Relaxed point defects in SrSiO3 (Pm-3m)

Each is one defect in a periodic cell, named by the atoms that it adds and removes. Nearby atoms may have rearranged, and its site needn't be the most stable one. Unless it was free, the lattice is the bulk crystal's, which may come from another functional.

One O vacancy (O104Si35Sr35), loosely relaxed in r2SCAN:
174
Lattice="0 -7.3156 -10.9733 7.3156 -10.9733 0 -10.9733 0 7.3156" pbc="T T T"
O 3.657 -16.46 -9.145
Si 5.437 -16.46 -9.145
O 5.486 -14.614 -9.144
Si 1.828 -12.801 -9.146
O 3.654 -12.798 -9.145
O 1.829 -10.974 -9.145
Si 1.829 -9.154 -9.144
O 0 -9.15 -9.145
O -1.831 -7.332 -9.145
O 1.832 -16.459 -7.319
O 5.485 -16.46 -7.298
Sr 0 -14.627 -7.316
Sr 3.656 -14.625 -7.31
O 1.828 -12.802 -7.316
Sr -0.001 -10.972 -7.312
Sr 3.658 -10.974 -7.313
O -1.829 -9.146 -7.314
O 1.829 -9.146 -7.314
Sr -3.659 -7.322 -7.31
Sr 0 -7.291 -7.34
Si -1.829 -16.459 -5.497
O 0.004 -16.46 -5.492
Si 1.829 -16.46 -5.487
O -1.829 -14.629 -5.489
O 1.829 -14.63 -5.487
O 5.486 -14.63 -5.484
O -3.658 -12.804 -5.484
Si -1.833 -12.803 -5.486
O -0.001 -12.802 -5.486
Si 1.828 -12.801 -5.487
O 3.657 -12.802 -5.487
Si 5.49 -12.804 -5.487
O -5.486 -10.973 -5.488
O -1.829 -10.973 -5.486
O 1.828 -10.974 -5.486
Si -5.486 -9.146 -5.486
O -3.657 -9.144 -5.487
Si -1.825 -9.144 -5.487
O 0.001 -9.142 -5.489
Si 1.826 -9.143 -5.487
O 3.658 -9.145 -5.486
O -5.487 -7.316 -5.487
O -1.829 -7.318 -5.484
O 1.829 -7.317 -5.485
O -3.662 -5.487 -5.481
Si -1.829 -5.487 -5.477
O 0.001 -5.486 -5.481
O -1.828 -16.46 -3.674
Sr 0.001 -14.625 -3.664
Sr 3.658 -14.629 -3.657
O -5.486 -12.8 -3.66
O -1.829 -12.801 -3.659
O 1.829 -12.803 -3.658
O 5.488 -12.803 -3.658
Sr -7.316 -10.973 -3.66
Sr -3.657 -10.974 -3.661
Sr 0.001 -10.973 -3.659
Sr 3.657 -10.975 -3.66
O -9.145 -9.146 -3.659
O -5.486 -9.145 -3.657
O -1.828 -9.147 -3.656
O 1.827 -9.146 -3.658
Sr -7.315 -7.322 -3.664
Sr -3.658 -7.319 -3.657
Sr 0 -7.319 -3.659
O -5.49 -5.488 -3.655
O -1.83 -5.488 -3.656
O 1.831 -5.487 -3.657
Sr 0 -3.655 -3.66
Sr -3.658 -18.265 -3.634
Sr -3.658 -14.655 -3.634
O -1.828 -14.616 -1.828
Si -5.487 -12.793 -1.829
O -3.657 -12.797 -1.828
Si -1.829 -12.792 -1.828
O 0.003 -12.799 -1.829
Si 1.828 -12.803 -1.83
O 3.657 -12.804 -1.829
Si 5.49 -12.802 -1.829
O -5.486 -10.972 -1.828
O -1.827 -10.972 -1.827
O 1.83 -10.974 -1.829
O 5.485 -10.976 -1.831
O -7.312 -9.148 -1.828
Si -5.486 -9.146 -1.827
O -3.658 -9.145 -1.827
Si -1.829 -9.145 -1.828
O 0.001 -9.145 -1.826
Si 1.828 -9.144 -1.829
O 3.654 -9.145 -1.832
O -9.145 -7.33 -1.829
O -5.488 -7.315 -1.828
O -1.829 -7.318 -1.829
O 1.829 -7.315 -1.83
Si -9.093 -5.486 -1.829
O -7.312 -5.487 -1.828
Si -5.477 -5.488 -1.829
O -3.656 -5.489 -1.829
Si -1.827 -5.488 -1.83
O 0 -5.488 -1.832
Si 1.828 -5.486 -1.831
O -5.488 -3.661 -1.829
O -1.828 -3.659 -1.831
O 0 -1.826 -1.826
Sr -3.658 -14.655 -0.023
O -5.487 -12.801 0.002
O -1.828 -12.8 0.002
O 1.829 -12.802 0
Sr -3.658 -10.975 0.005
Sr 0.001 -10.973 0.001
Sr 3.656 -10.98 -0.006
O -5.486 -9.145 0.003
O -1.829 -9.144 0.002
O 1.831 -9.144 0.003
O 5.486 -9.145 -0.018
Sr -7.315 -7.322 0.007
Sr -3.658 -7.317 0.002
Sr 0 -7.314 -0.002
Sr 3.657 -7.309 -0.007
O -9.144 -5.486 0.016
O -5.488 -5.488 -0.002
O -1.829 -5.487 -0.002
O 1.828 -5.486 -0.002
Sr -7.314 -3.651 0.006
Sr -3.659 -3.658 -0.001
Sr 0 -3.656 -0.005
O -1.83 -1.831 -0.002
O -3.658 -12.805 1.826
Si -1.832 -12.802 1.828
O 0.001 -12.8 1.829
O -5.486 -10.973 1.831
O -1.83 -10.972 1.831
O 1.831 -10.97 1.829
Si -5.486 -9.145 1.831
O -3.658 -9.143 1.832
Si -1.831 -9.143 1.83
O -0.003 -9.142 1.829
Si 1.819 -9.143 1.829
O -5.487 -7.316 1.83
O -1.829 -7.313 1.829
O 1.83 -7.316 1.828
Si -9.144 -5.486 1.839
O -7.312 -5.486 1.832
Si -5.486 -5.487 1.829
O -3.659 -5.486 1.826
Si -1.829 -5.486 1.828
O 0 -5.486 1.827
O -9.143 -3.656 1.831
O -5.488 -3.658 1.829
O -1.83 -3.659 1.828
Si -5.486 -1.829 1.83
O -3.661 -1.833 1.828
Si -1.829 -1.839 1.828
Sr -3.658 -10.976 3.66
Sr 0 -10.975 3.657
O -5.489 -9.144 3.657
O -1.828 -9.143 3.656
Sr -7.316 -7.316 3.658
Sr -3.658 -7.312 3.659
O -5.485 -5.485 3.658
O -1.83 -5.485 3.657
Sr -7.315 -3.656 3.659
Sr -3.658 -3.658 3.659
O -9.146 -1.828 3.658
O -5.487 -1.828 3.658
O -1.828 -10.974 5.485
Si -5.488 -9.145 5.477
O -3.658 -9.145 5.481
O -5.487 -7.314 5.485
O -7.316 -5.486 5.486
Si -5.484 -5.488 5.487
O -9.145 -3.658 5.485
Si -9.148 -1.827 5.488
O -7.315 -1.829 5.487

One O vacancy (O104Si35Sr35, charge +1, atomic moments summing to 0.4 μB), relaxed in r2SCAN:
174
Lattice="0 -7.3156 -10.9733 7.3156 -10.9733 0 -10.9733 0 7.3156" pbc="T T T"
Sr 0 -7.313 -10.97
O 3.605 -16.461 -9.142
Si 5.31 -16.46 -9.144
O 5.506 -14.668 -9.145
Si 1.822 -12.807 -9.144
O 3.662 -12.815 -9.145
O 1.831 -10.976 -9.143
Si 1.831 -9.162 -9.143
O 0.002 -9.135 -9.143
O -1.808 -7.279 -9.143
O 1.817 -16.461 -7.312
O 5.508 -16.459 -7.349
Sr -0.005 -14.629 -7.313
Sr 3.646 -14.616 -7.301
O -1.83 -12.804 -7.312
O 1.829 -12.801 -7.316
Sr 0 -10.974 -7.312
Sr 3.659 -10.972 -7.315
O -1.827 -9.139 -7.32
O 1.83 -9.138 -7.322
Sr -3.669 -7.33 -7.3
Sr 0.002 -7.313 -7.318
Si -1.831 -16.461 -5.504
O -0.008 -16.46 -5.471
Si 1.829 -16.46 -5.487
O -1.831 -14.638 -5.481
O 1.829 -14.631 -5.487
O 5.489 -14.635 -5.493
O -3.659 -12.808 -5.481
Si -1.831 -12.802 -5.488
O -0.001 -12.803 -5.485
Si 1.829 -12.797 -5.488
O 3.66 -12.801 -5.488
Si 5.49 -12.8 -5.488
O -5.486 -10.976 -5.484
O -1.829 -10.973 -5.487
O 1.828 -10.971 -5.489
Si -5.486 -9.149 -5.485
O -3.656 -9.144 -5.488
Si -1.826 -9.144 -5.486
O 0.002 -9.138 -5.493
Si 1.829 -9.144 -5.487
O -5.487 -7.316 -5.486
O -1.826 -7.309 -5.492
O 1.83 -7.308 -5.492
O -3.649 -5.486 -5.502
Si -1.827 -5.485 -5.47
O 0.002 -5.485 -5.497
Sr -3.659 -14.634 -3.656
Sr 0.012 -14.616 -3.673
Sr 3.664 -14.626 -3.661
O -5.487 -12.808 -3.651
O -1.831 -12.808 -3.654
O 1.831 -12.801 -3.66
O 5.491 -12.801 -3.659
Sr -7.316 -10.974 -3.658
Sr -3.657 -10.973 -3.661
Sr 0.001 -10.971 -3.66
Sr 3.658 -10.973 -3.66
O -5.486 -9.145 -3.658
O -1.827 -9.143 -3.661
O 1.832 -9.142 -3.658
Sr -7.304 -7.331 -3.672
Sr -3.653 -7.318 -3.661
Sr 0.001 -7.318 -3.658
O -5.475 -5.486 -3.661
O -1.826 -5.484 -3.658
O 1.829 -5.485 -3.657
Sr 0 -3.653 -3.657
O -1.85 -16.461 -3.622
O -9.145 -9.14 -3.65
O -1.849 -14.665 -1.83
Si -5.488 -12.784 -1.83
O -3.659 -12.812 -1.83
Si -1.829 -12.785 -1.831
O -0.005 -12.816 -1.831
Si 1.832 -12.805 -1.832
O 3.662 -12.8 -1.829
Si 5.49 -12.803 -1.828
O -5.489 -10.97 -1.83
O -1.83 -10.974 -1.832
O 1.826 -10.976 -1.831
O 5.488 -10.969 -1.824
O -7.319 -9.131 -1.829
Si -5.479 -9.139 -1.829
O -3.655 -9.147 -1.831
Si -1.829 -9.14 -1.83
O -0.002 -9.145 -1.831
Si 1.822 -9.144 -1.828
O 3.662 -9.146 -1.817
O -9.163 -7.281 -1.828
O -5.477 -7.313 -1.83
O -1.828 -7.313 -1.83
O 1.829 -7.315 -1.829
Si -8.968 -5.486 -1.83
O -7.263 -5.486 -1.831
Si -5.444 -5.485 -1.829
O -3.647 -5.484 -1.83
Si -1.822 -5.486 -1.825
O 0.001 -5.486 -1.83
Si 1.826 -5.485 -1.827
O -5.478 -3.657 -1.831
O -1.825 -3.655 -1.826
O 0.001 -1.822 -1.821
Sr -3.657 -14.633 -0.004
O -5.486 -12.807 -0.008
O -1.83 -12.808 -0.008
O 1.829 -12.802 0
Sr -3.657 -10.973 0.001
Sr -0.004 -10.976 -0.004
Sr 3.646 -10.988 -0.014
O -5.485 -9.144 -0.002
O -1.83 -9.146 -0.002
O 1.821 -9.146 0
O 5.505 -9.145 0.034
Sr -7.302 -7.329 0.015
Sr -3.652 -7.317 0.003
Sr -0.005 -7.314 -0.003
Sr 3.645 -7.302 -0.015
O -9.162 -5.486 -0.036
O -5.478 -5.485 0
O -1.827 -5.485 0.002
O 1.827 -5.487 0.002
Sr -3.653 -3.655 0.004
Sr 0 -3.658 -0.001
Sr -7.303 -3.643 0.014
O -1.827 -1.823 0.009
O -3.658 -12.809 1.821
Si -1.832 -12.802 1.828
O -0.004 -12.805 1.829
O -5.484 -10.974 1.826
O -1.832 -10.976 1.827
O 1.821 -10.974 1.831
O -7.315 -9.144 1.828
Si -5.483 -9.146 1.827
O -3.659 -9.145 1.83
Si -1.836 -9.145 1.825
O -0.01 -9.147 1.83
Si 1.786 -9.146 1.829
O -5.486 -7.315 1.829
O -1.829 -7.318 1.83
O 1.82 -7.318 1.83
Si -9.143 -5.485 1.846
O -7.319 -5.485 1.816
Si -5.479 -5.487 1.828
O -3.655 -5.486 1.831
Si -1.829 -5.491 1.83
O -0.002 -5.484 1.831
O -9.146 -3.663 1.823
O -5.483 -3.655 1.83
O -1.827 -3.658 1.832
Si -5.49 -1.826 1.832
O -3.651 -1.815 1.831
Si -1.828 -1.847 1.831
Sr -3.658 -10.977 3.657
Sr -0.005 -10.978 3.661
O -5.486 -9.146 3.657
O -1.832 -9.147 3.657
Sr -7.315 -7.316 3.658
Sr -3.658 -7.313 3.658
O -5.489 -5.489 3.658
Sr -7.315 -3.658 3.66
Sr -3.658 -3.66 3.66
O -9.149 -1.83 3.659
O -5.488 -1.83 3.66
O -1.83 -10.969 5.493
Si -5.487 -9.146 5.47
O -3.658 -9.145 5.497
O -5.487 -7.322 5.492
O -7.316 -5.487 5.488
Si -5.486 -5.487 5.487
O -9.146 -3.657 5.49
Si -9.147 -1.831 5.488
O -7.317 -1.83 5.488
